Relaxed structures from a DFT study of these cases:
- an N dangling bond (backed by two Ga and one Al) with S in place of the N near the interface of Al2O3 on Al0.25Ga0.75N(0001)
- an N dangling bond (backed by two Ga and one Al) near the interface of Al2O3 on Al0.25Ga0.75N(0001)

They can include metastable forms and reference structures, such as a clean host or a free molecule. Learned potentials proposed many of the starting structures, and made any amorphous part.

A periodic cell (Al71Ga56H3N74O79S, charge +1, net moment 1 μB), relaxed in r2SCAN:
284
Lattice="11.4785 0 0 -0.4415 11.47 0 -0.3357 -0.4538 23.5157" pbc="T T T"
N 3.507 0.882 0.021
N 2.55 3.95 0.125
N 10.909 4.75 0.107
N 7.857 5.486 0.071
N 0.779 10.145 0.058
N 0.359 1.694 0.204
N 8.71 2.389 0.171
N 4.761 6.274 0.215
N 6.906 8.591 0.192
N 3.976 9.369 0.248
N 6.542 0.16 0.337
N 9.989 7.857 0.315
N 9.102 10.932 0.337
N 5.613 3.161 0.466
Ga 2.191 2.145 0.744
Al 5.159 1.362 0.82
Ga 10.461 2.98 0.765
Ga 7.442 3.745 0.776
Ga 4.273 4.513 0.834
Ga 1.175 5.119 0.819
Ga 9.581 6.007 0.814
Ga 6.577 6.756 0.796
Ga 0.258 8.443 0.85
Ga 2.554 10.618 0.762
Ga 10.937 11.368 0.818
Al 8.277 0.717 0.909
Al 3.623 7.62 0.862
Ga 8.64 9.105 0.91
Al 5.681 9.844 0.877
N 5.165 1.366 2.732
N 2.154 2.158 2.714
N 10.513 2.961 2.715
N 7.415 3.728 2.745
N 6.53 6.794 2.748
N 3.415 7.562 2.726
N 2.548 10.665 2.723
N 8.236 0.68 2.781
N 4.308 4.492 2.771
N 1.234 5.283 2.751
N 9.615 6.013 2.765
N 0.385 8.31 2.774
N 8.721 9.091 2.823
N 5.663 9.889 2.76
N 10.943 11.372 2.757
Ga 5.641 3.185 3.349
Al 1.683 7.042 3.341
Al 6.511 0.167 3.382
Al 3.429 0.918 3.373
Ga 0.362 1.693 3.373
Ga 8.746 2.46 3.394
Ga 2.538 3.961 3.374
Ga 10.941 4.74 3.396
Ga 7.842 5.513 3.392
Ga 4.763 6.289 3.382
Ga 10.064 7.805 3.392
Ga 6.953 8.577 3.424
Ga 3.869 9.371 3.365
Ga 0.804 10.116 3.404
Ga 9.163 10.887 3.411
N 1.665 7.031 5.246
N 6.525 0.171 5.267
N 3.401 0.89 5.274
N 0.314 1.718 5.323
N 8.788 2.469 5.338
N 5.647 3.208 5.296
N 2.542 3.971 5.312
N 10.928 4.701 5.346
N 7.815 5.543 5.332
N 4.798 6.313 5.324
N 10.036 7.835 5.335
N 3.84 9.385 5.306
N 0.826 10.122 5.343
N 6.991 8.558 5.367
N 9.174 10.834 5.356
Ga 8.29 0.672 5.949
Ga 5.176 1.422 5.921
Ga 7.419 3.729 5.935
Ga 4.321 4.502 5.904
Ga 9.612 6.024 5.936
Al 6.534 6.805 5.928
Ga 3.422 7.577 5.918
Ga 0.352 8.32 5.936
Al 8.738 9.082 5.943
Ga 5.634 9.86 5.934
Al 2.549 10.625 5.94
Ga 11.39 -0.088 5.972
Ga 2.096 2.186 5.965
Al 10.51 2.954 5.966
Ga 1.223 5.258 5.954
N 4.274 4.492 7.837
N 6.538 6.805 7.806
N 8.758 9.094 7.833
N 2.569 10.602 7.832
N -0.054 -0.055 7.924
N 8.29 0.701 7.898
N 5.164 1.441 7.863
N 2.062 2.224 7.932
N 10.505 2.902 7.869
N 7.445 3.696 7.88
N 1.256 5.225 7.924
N 9.624 6.01 7.87
N 3.432 7.62 7.865
N 0.353 8.311 7.881
N 5.588 9.869 7.874
Ga 5.633 3.232 8.445
Ga 4.76 6.299 8.416
Ga 6.506 0.187 8.513
Ga 3.4 0.917 8.518
Al 8.755 2.444 8.473
Al 2.576 3.968 8.482
Ga 10.914 4.718 8.512
Ga 7.845 5.522 8.475
Ga 1.682 7.051 8.511
Ga 10.064 7.792 8.512
Ga 6.968 8.614 8.452
Al 3.858 9.372 8.477
Ga 0.809 10.089 8.54
Ga 9.199 10.879 8.511
Al 0.335 1.683 8.551
N 4.769 6.281 10.33
N 8.785 2.463 10.353
N 5.611 3.268 10.376
N 2.658 3.978 10.389
N 7.818 5.536 10.419
N 6.942 8.693 10.381
N 3.857 9.409 10.369
N 6.466 0.201 10.47
N 3.373 0.886 10.483
N 0.308 1.677 10.495
N 10.885 4.696 10.48
N 1.696 7.029 10.48
N 10.067 7.761 10.454
N 0.85 10.043 10.5
N 9.217 10.881 10.453
Ga 7.414 3.715 10.911
Ga 1.243 5.2 10.89
Ga 5.13 1.51 11.026
Al 10.468 2.928 11.041
Al 4.39 4.563 10.976
Ga 6.504 6.859 10.959
Ga 3.496 7.594 10.977
Ga 8.75 9.104 11.005
Al 5.598 9.902 10.99
Ga 8.284 0.681 11.071
Ga 2.089 2.226 11.06
Ga 0.344 8.258 11.145
Al 2.554 10.594 11.105
Ga -0.059 -0.187 11.188
Ga 9.548 6.011 11.168
H 8.316 0.693 12.604
O 7.354 3.369 12.743
O 4.765 4.775 12.727
O 1.185 4.996 12.721
O 6.59 7.33 12.727
O 5.333 9.893 12.727
O 4.745 2.026 12.842
O 3.863 7.465 12.781
O 9.06 8.955 12.826
O 10.425 2.979 12.866
O 2.584 10.771 12.897
O 1.874 2.423 12.98
O 9.019 6.115 12.996
O 0.241 7.881 13.045
O -0.251 10.721 12.991
Al 5.703 3.399 13.597
Al 8.145 7.638 13.552
Al 8.783 2.851 13.728
Al 0.53 3.567 13.658
Al 5.311 8.282 13.691
Al 3.99 6.013 13.802
Al 0.853 6.384 13.775
Al 4.161 10.727 13.817
Al 10.566 9.179 13.948
Al 3.326 2.173 13.967
Al 1.14 11.151 14.174
O 8.696 1.291 14.618
O -0.344 5.368 14.599
O 2.408 6.176 14.665
O 6.959 8.565 14.748
O 5.561 0.389 14.795
O 4.132 3.581 14.794
Al 9.358 5.717 14.77
O 5.099 6.765 14.919
O 4.228 9.302 14.858
O 3.108 0.683 14.965
O 9.048 3.958 15.032
O 9.627 7.612 14.981
O 0.433 0.802 15.052
O 6.682 2.92 15.068
O 0.755 9.657 15.129
O 9.471 10.188 15.117
Al 10.16 0.437 15.251
Al 7.049 1.098 15.417
O 0.861 3.356 15.395
O 7.553 5.877 15.464
Al 7.993 9.547 15.837
Al 6.511 7.232 15.993
Al 7.523 4.159 16.12
Al 4.523 0.744 16.308
Al -0.114 4.743 16.325
Al 2.348 6.359 16.429
O 7.271 11.023 16.406
Al 0.524 1.93 16.521
Al 4.35 3.887 16.529
Al 4.019 9.036 16.546
O 10.296 1.263 16.787
O 9.747 5.699 16.809
O 2.504 8.108 16.756
Al 0.986 9.137 16.782
O 0.744 6.123 16.917
Al 9.654 7.486 16.891
O 6.139 1.351 17.02
O 3.795 2.275 17.021
O 7.987 8.168 16.971
O 5.936 4.506 17.109
O 5.313 7.967 17.208
O 3.269 5.111 17.285
O 10.806 8.793 17.311
O 3.935 10.675 17.285
O -0.22 3.396 17.535
O 8.469 3.713 17.643
Al 7.154 0.304 17.916
Al 9.596 2.391 17.942
O 1.512 1.309 17.962
O 1.56 9.83 18.379
Al 9.075 5.262 18.531
Al 3.095 2.181 18.613
O 8.456 1.137 18.669
Al 5.902 4.644 18.89
O 9.714 7.129 18.857
Al 5.058 7.618 18.925
Al 10.249 9.196 18.987
Al 1.492 -0.083 19.129
O 5.883 10.74 19.084
O 2.088 3.574 19.179
Al 2.929 5.216 19.217
O 8.656 10.036 19.21
Al 4.066 10.597 19.196
O -0.653 10.919 19.219
O 4.811 3.254 19.314
Al 0.255 3.377 19.327
O 4.658 5.948 19.269
O 3.737 8.756 19.259
O 1.689 6.562 19.387
O 3.391 0.582 19.462
O 10.556 2.058 19.475
O 10.63 4.836 19.466
O 7.502 5.14 19.545
Al 1.936 8.376 19.526
Al 9.818 0.399 19.568
Al -0.198 6.572 19.699
Al 7.079 9.634 19.732
O 6.471 8.04 19.811
O 0.104 8.425 19.968
O 1.579 -0.27 21.034
Al 5.184 2.899 21.005
O 3.091 4.985 21.124
O 0.55 3.54 21.215
O 4.003 10.568 21.176
O 9.228 0.539 21.293
O 2.052 8.708 21.311
O 6.587 1.984 21.366
O 5.761 4.616 21.446
O 10.678 6.249 21.417
Al 3.217 0.407 21.547
O 3.528 2.254 21.473
O 8.88 3.735 21.45
Al 7.557 5.036 21.498
O 7.199 9.689 21.509
O 7.951 6.834 21.608
O 4.792 7.549 21.606
O 9.986 9.203 21.618
Al 0.458 9.556 21.619
Al 10.553 4.441 21.702
Al 8.265 2.03 21.797
Al 2.25 3.558 21.755
Al 6.587 8.002 21.754
Al 4.46 5.798 21.857
Al 3.672 8.955 21.889
Al 9.568 7.461 21.998
Al 8.716 10.402 22.033
H 0.024 1.215 22.698
H 6.213 -0.296 22.826
S 1.391 6.611 23.324

A periodic cell (Al71Ga56H3N74O79S, charge +2), relaxed in r2SCAN:
284
Lattice="11.4785 0 0 -0.4415 11.47 0 -0.3357 -0.4538 23.5157" pbc="T T T"
N 3.503 0.885 0.024
N 2.55 3.952 0.132
N 10.906 4.755 0.112
N 7.854 5.489 0.097
N 0.777 10.149 0.062
N 0.351 1.699 0.207
N 8.701 2.395 0.175
N 4.76 6.274 0.228
N 6.902 8.596 0.201
N 6.536 0.168 0.341
N 9.986 7.859 0.323
N 3.972 9.371 0.251
N 9.098 10.935 0.341
N 5.607 3.167 0.417
Ga 2.188 2.147 0.74
Al 5.162 1.397 0.803
Ga 10.453 2.986 0.762
Ga 7.399 3.735 0.752
Ga 4.295 4.49 0.819
Ga 1.176 5.12 0.817
Ga 9.579 6.008 0.816
Ga 6.572 6.761 0.797
Ga 2.554 10.623 0.761
Ga 10.935 11.371 0.816
Al 8.271 0.72 0.906
Al 3.62 7.622 0.863
Ga 0.257 8.447 0.85
Ga 8.637 9.109 0.911
Al 5.674 9.854 0.875
N 5.162 1.372 2.737
N 2.148 2.161 2.715
N 10.507 2.965 2.719
N 3.411 7.566 2.73
N 2.544 10.667 2.725
N 8.234 0.684 2.784
N 7.404 3.732 2.759
N 4.304 4.493 2.782
N 1.229 5.286 2.754
N 9.612 6.018 2.774
N 6.526 6.801 2.76
N 0.381 8.314 2.778
N 8.718 9.095 2.829
N 5.659 9.893 2.763
N 10.94 11.375 2.759
Ga 5.63 3.182 3.342
Al 1.678 7.045 3.339
Al 6.506 0.171 3.375
Al 3.425 0.92 3.366
Ga 0.36 1.695 3.369
Ga 8.745 2.462 3.386
Ga 2.529 3.963 3.366
Ga 10.938 4.743 3.394
Ga 7.84 5.519 3.384
Ga 4.755 6.293 3.375
Ga 10.063 7.812 3.389
Ga 6.95 8.586 3.421
Ga 3.865 9.376 3.361
Ga 0.802 10.12 3.401
Ga 9.162 10.892 3.407
N 1.662 7.034 5.248
N 6.521 0.174 5.268
N 3.4 0.893 5.274
N 0.311 1.721 5.324
N 8.783 2.474 5.339
N 5.645 3.212 5.301
N 2.542 3.974 5.31
N 10.926 4.705 5.349
N 7.814 5.543 5.334
N 4.794 6.313 5.323
N 10.033 7.838 5.339
N 3.837 9.386 5.308
N 0.823 10.124 5.345
N 6.988 8.562 5.37
N 9.171 10.838 5.357
Ga 8.286 0.674 5.94
Ga 5.171 1.423 5.916
Ga 7.415 3.731 5.934
Ga 4.317 4.505 5.902
Ga 9.612 6.028 5.932
Al 6.529 6.809 5.92
Ga 3.417 7.58 5.914
Ga 0.35 8.324 5.934
Al 8.734 9.086 5.938
Ga 5.629 9.862 5.927
Al 2.546 10.627 5.937
Ga 11.389 -0.084 5.967
Ga 2.094 2.187 5.961
Al 10.51 2.958 5.963
Ga 1.222 5.262 5.952
N 4.274 4.492 7.836
N 6.537 6.802 7.803
N 8.758 9.093 7.836
N 2.568 10.602 7.831
N -0.055 -0.057 7.925
N 8.291 0.699 7.897
N 5.164 1.44 7.863
N 2.061 2.224 7.929
N 10.503 2.901 7.87
N 7.446 3.695 7.883
N 1.255 5.224 7.922
N 9.622 6.01 7.87
N 3.433 7.618 7.861
N 0.352 8.31 7.881
N 5.589 9.87 7.874
Ga 5.63 3.233 8.444
Ga 4.757 6.298 8.415
Ga 6.966 8.611 8.448
Ga 6.505 0.187 8.502
Ga 3.396 0.916 8.518
Al 8.757 2.444 8.468
Al 2.574 3.967 8.482
Ga 10.915 4.719 8.512
Ga 7.845 5.523 8.476
Ga 1.682 7.049 8.51
Ga 10.067 7.792 8.512
Al 3.855 9.371 8.474
Ga 0.811 10.088 8.54
Ga 9.202 10.879 8.5
Al 0.337 1.683 8.551
N 4.772 6.278 10.328
N 8.784 2.45 10.358
N 5.611 3.266 10.373
N 2.66 3.976 10.387
N 7.821 5.532 10.418
N 6.944 8.689 10.378
N 3.859 9.407 10.364
N 6.467 0.201 10.469
N 3.372 0.884 10.481
N 0.31 1.674 10.494
N 10.885 4.693 10.478
N 1.699 7.027 10.476
N 10.07 7.755 10.454
N 0.852 10.039 10.499
N 9.223 10.874 10.453
Ga 7.41 3.712 10.911
Ga 1.245 5.198 10.891
Ga 8.282 0.673 11.042
Ga 5.124 1.513 11.029
Al 10.473 2.926 11.046
Al 4.389 4.561 10.98
Ga 6.505 6.852 10.964
Ga 3.497 7.594 10.978
Ga 8.75 9.096 11.008
Al 5.595 9.896 10.992
Ga 2.091 2.226 11.067
Al 2.556 10.591 11.108
Ga -0.048 -0.188 11.193
Ga 9.551 6.005 11.177
Ga 0.348 8.254 11.15
H 8.332 0.601 12.595
O 7.354 3.354 12.735
O 4.772 4.773 12.728
O 1.191 4.998 12.719
O 6.599 7.337 12.723
O 5.335 9.899 12.726
O 4.743 2.026 12.838
O 3.873 7.466 12.777
O 9.069 8.948 12.821
O 10.423 2.983 12.865
O 2.585 10.766 12.895
O 1.874 2.425 12.981
O 9.019 6.106 13
O 0.246 7.876 13.041
O -0.249 10.723 12.99
Al 5.703 3.392 13.604
Al 8.155 7.634 13.562
Al 8.781 2.866 13.734
Al 0.529 3.576 13.665
Al 5.318 8.287 13.696
Al 3.999 6.017 13.801
Al 0.861 6.381 13.78
Al 4.159 10.73 13.822
Al 3.324 2.17 13.971
Al 10.578 9.173 13.957
Al 1.146 11.146 14.178
O 8.696 1.267 14.556
O -0.339 5.354 14.591
O 2.418 6.174 14.663
O 6.967 8.566 14.747
O 5.563 0.393 14.791
O 4.145 3.569 14.798
Al 9.364 5.712 14.783
O 5.11 6.768 14.914
O 4.235 9.303 14.859
O 3.114 0.674 14.961
O 9.054 3.953 15.045
O 9.631 7.608 14.977
O 0.442 0.796 15.055
O 6.705 2.914 15.061
O 0.75 9.646 15.121
O 9.475 10.187 15.109
Al 10.168 0.437 15.232
Al 7.053 1.091 15.411
O 0.871 3.354 15.397
O 7.554 5.873 15.469
Al 7.999 9.55 15.839
Al 6.517 7.234 15.998
Al 7.522 4.157 16.131
Al 4.528 0.746 16.314
Al -0.104 4.743 16.328
Al 2.355 6.362 16.428
O 7.283 11.033 16.399
Al 0.526 1.932 16.523
Al 4.345 3.883 16.535
Al 4.025 9.037 16.549
O 10.278 1.291 16.753
O 9.753 5.697 16.802
O 2.51 8.111 16.751
Al 0.987 9.13 16.779
O 0.745 6.138 16.898
Al 9.658 7.483 16.896
O 6.146 1.353 17.015
O 3.797 2.272 17.03
O 7.992 8.169 16.968
O 5.934 4.492 17.116
O 5.316 7.964 17.209
O 3.266 5.11 17.286
O 10.804 8.794 17.308
O 3.941 10.675 17.286
O -0.214 3.401 17.538
O 8.47 3.717 17.65
Al 7.157 0.305 17.916
Al 9.596 2.394 17.942
O 1.511 1.314 17.965
O 1.559 9.826 18.376
Al 9.079 5.263 18.533
Al 3.109 2.185 18.632
O 8.462 1.134 18.665
Al 5.897 4.629 18.899
O 9.713 7.12 18.852
Al 5.058 7.613 18.927
Al 10.254 9.206 18.982
Al 1.495 -0.082 19.124
O 5.887 10.738 19.082
O 2.09 3.577 19.188
Al 2.927 5.218 19.224
O 8.659 10.035 19.221
Al 4.069 10.595 19.198
O -0.653 10.926 19.206
O 4.809 3.244 19.342
Al 0.258 3.375 19.33
O 4.657 5.943 19.272
O 3.737 8.753 19.261
O 1.684 6.563 19.385
O 3.388 0.574 19.463
O 10.555 2.059 19.473
O 10.63 4.835 19.474
O 7.501 5.14 19.546
Al 1.935 8.376 19.526
Al 9.821 0.401 19.572
Al -0.2 6.574 19.702
Al 7.08 9.633 19.736
O 6.47 8.038 19.817
O 0.099 8.428 19.967
O 1.573 -0.274 21.033
Al 5.181 2.896 21.049
O 3.089 4.988 21.134
O 0.546 3.538 21.222
O 4.002 10.567 21.18
O 9.237 0.542 21.299
O 6.604 1.978 21.334
O 2.049 8.704 21.313
O 10.677 6.254 21.422
Al 3.209 0.404 21.545
O 3.508 2.247 21.466
O 8.879 3.742 21.457
O 5.766 4.624 21.452
Al 7.557 5.038 21.477
O 7.199 9.687 21.515
O 7.948 6.83 21.619
O 4.79 7.548 21.614
O 9.987 9.203 21.628
Al 0.455 9.556 21.619
Al 10.554 4.447 21.7
Al 8.273 2.032 21.793
Al 2.246 3.557 21.756
Al 6.583 8.001 21.755
Al 4.458 5.798 21.866
Al 3.668 8.954 21.89
Al 9.567 7.464 22.004
Al 8.716 10.403 22.035
H 0.016 1.22 22.7
H 6.208 -0.291 22.83
S 1.387 6.614 23.329

A periodic cell (Al71Ga56H3N74O79S), relaxed in r2SCAN:
284
Lattice="11.4785 0 0 -0.4415 11.47 0 -0.3357 -0.4538 23.5157" pbc="T T T"
N 3.496 0.877 0.017
N 5.578 3.178 0.045
N 2.542 3.951 0.13
N 10.914 4.759 0.124
N 7.858 5.489 0.068
N 0.782 10.145 0.067
N 0.346 1.698 0.205
N 8.705 2.393 0.15
N 4.765 6.275 0.215
N 6.904 8.603 0.196
N 6.537 0.179 0.321
N 9.991 7.857 0.328
N 3.973 9.366 0.258
N 9.102 10.932 0.338
Al 5.172 1.463 0.73
Ga 2.186 2.148 0.73
Ga 7.344 3.721 0.688
Ga 10.443 2.989 0.76
Ga 4.327 4.458 0.775
Ga 1.185 5.118 0.827
Ga 9.571 5.999 0.817
Ga 6.575 6.758 0.786
Ga 2.561 10.627 0.766
Ga 10.937 11.371 0.816
Al 8.273 0.726 0.889
Al 3.629 7.611 0.864
Ga 0.26 8.445 0.858
Ga 8.638 9.108 0.909
Al 5.676 9.865 0.87
N 5.166 1.394 2.679
N 2.147 2.162 2.708
N 10.506 2.966 2.715
N 7.394 3.728 2.693
N 4.312 4.489 2.735
N 6.528 6.801 2.744
N 3.413 7.565 2.73
N 2.548 10.668 2.728
N 8.233 0.686 2.769
N 1.233 5.288 2.76
N 9.611 6.015 2.771
N 0.383 8.315 2.785
N 8.718 9.096 2.826
N 5.66 9.899 2.757
N 10.94 11.376 2.759
Al 3.44 0.931 3.345
Ga 5.637 3.192 3.325
Al 1.682 7.045 3.342
Al 6.498 0.189 3.351
Ga 0.36 1.7 3.365
Ga 8.727 2.476 3.365
Ga 2.55 3.966 3.353
Ga 10.939 4.742 3.392
Ga 7.831 5.501 3.366
Ga 4.76 6.277 3.361
Ga 10.059 7.808 3.39
Ga 6.948 8.582 3.416
Ga 3.869 9.374 3.358
Ga 0.804 10.123 3.403
Ga 9.156 10.896 3.402
N 6.519 0.179 5.25
N 3.404 0.895 5.261
N 0.311 1.722 5.322
N 8.782 2.476 5.323
N 5.644 3.213 5.285
N 2.543 3.974 5.303
N 10.926 4.704 5.348
N 7.81 5.543 5.319
N 4.795 6.313 5.315
N 1.664 7.035 5.251
N 10.033 7.838 5.338
N 3.838 9.388 5.305
N 0.824 10.126 5.346
N 6.987 8.562 5.365
N 9.169 10.839 5.354
Ga 8.283 0.68 5.935
Ga 5.174 1.43 5.91
Ga 7.414 3.733 5.925
Ga 4.32 4.505 5.895
Ga 1.223 5.258 5.947
Ga 9.605 6.025 5.927
Al 6.53 6.806 5.916
Ga 3.425 7.579 5.913
Ga 0.349 8.323 5.934
Al 8.733 9.086 5.937
Ga 5.632 9.868 5.923
Al 2.55 10.632 5.931
Ga 11.387 -0.083 5.967
Ga 2.097 2.19 5.952
Al 10.503 2.957 5.956
N 4.272 4.495 7.835
N 6.535 6.806 7.802
N 8.755 9.096 7.832
N 2.568 10.606 7.829
N -0.057 -0.052 7.924
N 8.286 0.705 7.892
N 5.161 1.445 7.859
N 2.059 2.227 7.928
N 10.5 2.903 7.865
N 7.441 3.698 7.877
N 1.254 5.226 7.924
N 9.619 6.011 7.867
N 3.432 7.622 7.866
N 0.35 8.313 7.883
N 5.586 9.874 7.869
Ga 5.63 3.235 8.445
Ga 4.759 6.299 8.416
Ga 6.964 8.617 8.446
Ga 6.503 0.192 8.509
Ga 3.397 0.921 8.516
Al 0.332 1.687 8.548
Al 8.751 2.447 8.47
Al 2.574 3.969 8.48
Ga 10.91 4.719 8.508
Ga 7.842 5.523 8.473
Ga 1.681 7.052 8.509
Ga 10.061 7.792 8.51
Al 3.857 9.376 8.474
Ga 0.809 10.092 8.539
Ga 9.195 10.883 8.506
N 4.769 6.279 10.335
N 8.78 2.464 10.354
N 5.606 3.27 10.38
N 2.656 3.979 10.39
N 7.815 5.535 10.421
N 6.94 8.696 10.379
N 3.857 9.413 10.37
N 6.462 0.204 10.47
N 3.37 0.888 10.486
N 0.306 1.68 10.496
N 10.88 4.695 10.48
N 1.695 7.029 10.482
N 10.065 7.758 10.456
N 0.852 10.043 10.503
N 9.216 10.882 10.451
Ga 7.408 3.714 10.921
Ga 1.239 5.2 10.891
Ga 5.125 1.513 11.035
Al 10.462 2.929 11.048
Al 4.385 4.562 10.987
Ga 6.505 6.862 10.962
Ga 3.497 7.596 10.978
Ga 8.749 9.105 11.005
Al 5.597 9.905 10.994
Ga 8.281 0.682 11.07
Ga 2.087 2.229 11.068
Ga 0.342 8.256 11.148
Al 2.555 10.597 11.115
Ga -0.059 -0.186 11.188
Ga 9.544 6.008 11.177
H 8.31 0.683 12.604
O 4.748 4.765 12.746
O 1.176 4.993 12.72
O 6.601 7.335 12.728
O 5.34 9.9 12.733
O 7.341 3.363 12.753
O 3.874 7.473 12.781
O 9.069 8.954 12.825
O 4.736 2.026 12.853
O 10.413 2.976 12.872
O 2.593 10.78 12.91
O 1.874 2.426 12.986
O 9.01 6.101 13.008
O 0.239 7.874 13.048
O -0.243 10.721 12.989
Al 5.695 3.39 13.627
Al 8.16 7.638 13.559
Al 8.768 2.847 13.747
Al 0.519 3.568 13.67
Al 5.324 8.285 13.7
Al 3.991 6.025 13.806
Al 0.844 6.374 13.786
Al 4.17 10.73 13.835
Al 3.319 2.174 13.99
Al 10.575 9.185 13.951
Al 1.143 11.155 14.185
O 8.692 1.278 14.623
O -0.354 5.343 14.594
O 2.409 6.171 14.66
O 5.55 0.397 14.817
O 4.144 3.553 14.839
Al 9.343 5.697 14.798
O 6.968 8.557 14.754
O 5.106 6.767 14.919
O 4.244 9.3 14.868
O 3.1 0.694 14.996
O 9.61 7.597 14.984
O 0.439 0.803 15.051
O 6.686 2.911 15.087
O 9.032 3.946 15.052
O 0.754 9.651 15.122
O 9.476 10.189 15.117
Al 10.169 0.441 15.257
Al 7.048 1.086 15.437
O 0.878 3.352 15.399
O 7.529 5.848 15.517
Al 8.003 9.543 15.845
Al 6.514 7.229 16.011
Al 7.503 4.135 16.179
Al -0.105 4.737 16.331
Al 4.514 0.757 16.354
Al 2.358 6.355 16.429
O 7.271 11.012 16.413
Al 0.558 1.923 16.547
Al 4.353 3.872 16.584
Al 4.03 9.032 16.56
O 2.514 8.105 16.738
O 10.313 1.268 16.783
O 9.752 5.688 16.804
Al 0.991 9.121 16.776
O 0.743 6.141 16.885
Al 9.653 7.471 16.906
O 6.153 1.343 17.039
O 7.99 8.165 16.977
O 3.818 2.274 17.123
O 5.934 4.429 17.224
O 5.314 7.948 17.219
O 3.272 5.12 17.296
O 10.808 8.782 17.296
O 3.951 10.665 17.296
O -0.204 3.396 17.537
O 8.492 3.698 17.662
Al 7.164 0.295 17.936
Al 9.617 2.381 17.949
O 1.515 1.318 17.982
O 1.561 9.811 18.367
Al 9.083 5.245 18.544
O 8.488 1.11 18.658
Al 3.265 2.235 18.803
O 9.72 7.12 18.847
Al 5.062 7.586 18.938
Al 5.891 4.55 19.047
Al 10.269 9.199 18.973
Al 1.514 -0.077 19.103
O 5.899 10.714 19.088
O 2.101 3.589 19.203
O 8.675 10.016 19.214
Al 4.084 10.576 19.215
O -0.638 10.915 19.185
Al 0.277 3.367 19.329
Al 2.926 5.219 19.253
O 4.652 5.923 19.304
O 3.741 8.737 19.256
O 1.687 6.564 19.382
O 3.395 0.528 19.467
O 10.565 2.058 19.48
O 4.791 3.189 19.517
O 10.653 4.839 19.453
Al 1.938 8.374 19.528
Al 9.846 0.39 19.568
O 7.532 5.128 19.564
Al -0.197 6.568 19.7
Al 7.098 9.61 19.73
O 6.477 8.022 19.815
O 0.104 8.42 19.964
O 1.559 -0.299 21.024
O 6.692 1.971 21.218
O 0.538 3.537 21.222
O 3.078 4.995 21.163
O 4.003 10.552 21.192
O 9.286 0.527 21.294
O 2.052 8.694 21.315
O 3.404 2.201 21.427
Al 5.214 2.85 21.4
O 5.798 4.67 21.416
O 10.686 6.251 21.419
Al 3.18 0.381 21.544
O 8.915 3.75 21.461
Al 7.586 5.049 21.5
O 7.216 9.684 21.504
O 7.968 6.85 21.613
O 4.796 7.559 21.609
O 10.003 9.199 21.632
Al 0.458 9.546 21.624
Al 10.568 4.448 21.723
Al 8.311 2.028 21.765
Al 2.232 3.547 21.758
Al 6.593 8.002 21.76
Al 4.47 5.804 21.855
Al 3.669 8.947 21.903
Al 9.581 7.463 22.012
Al 8.731 10.399 22.034
H 0.006 1.218 22.699
H 6.227 -0.293 22.811
S 1.389 6.614 23.338
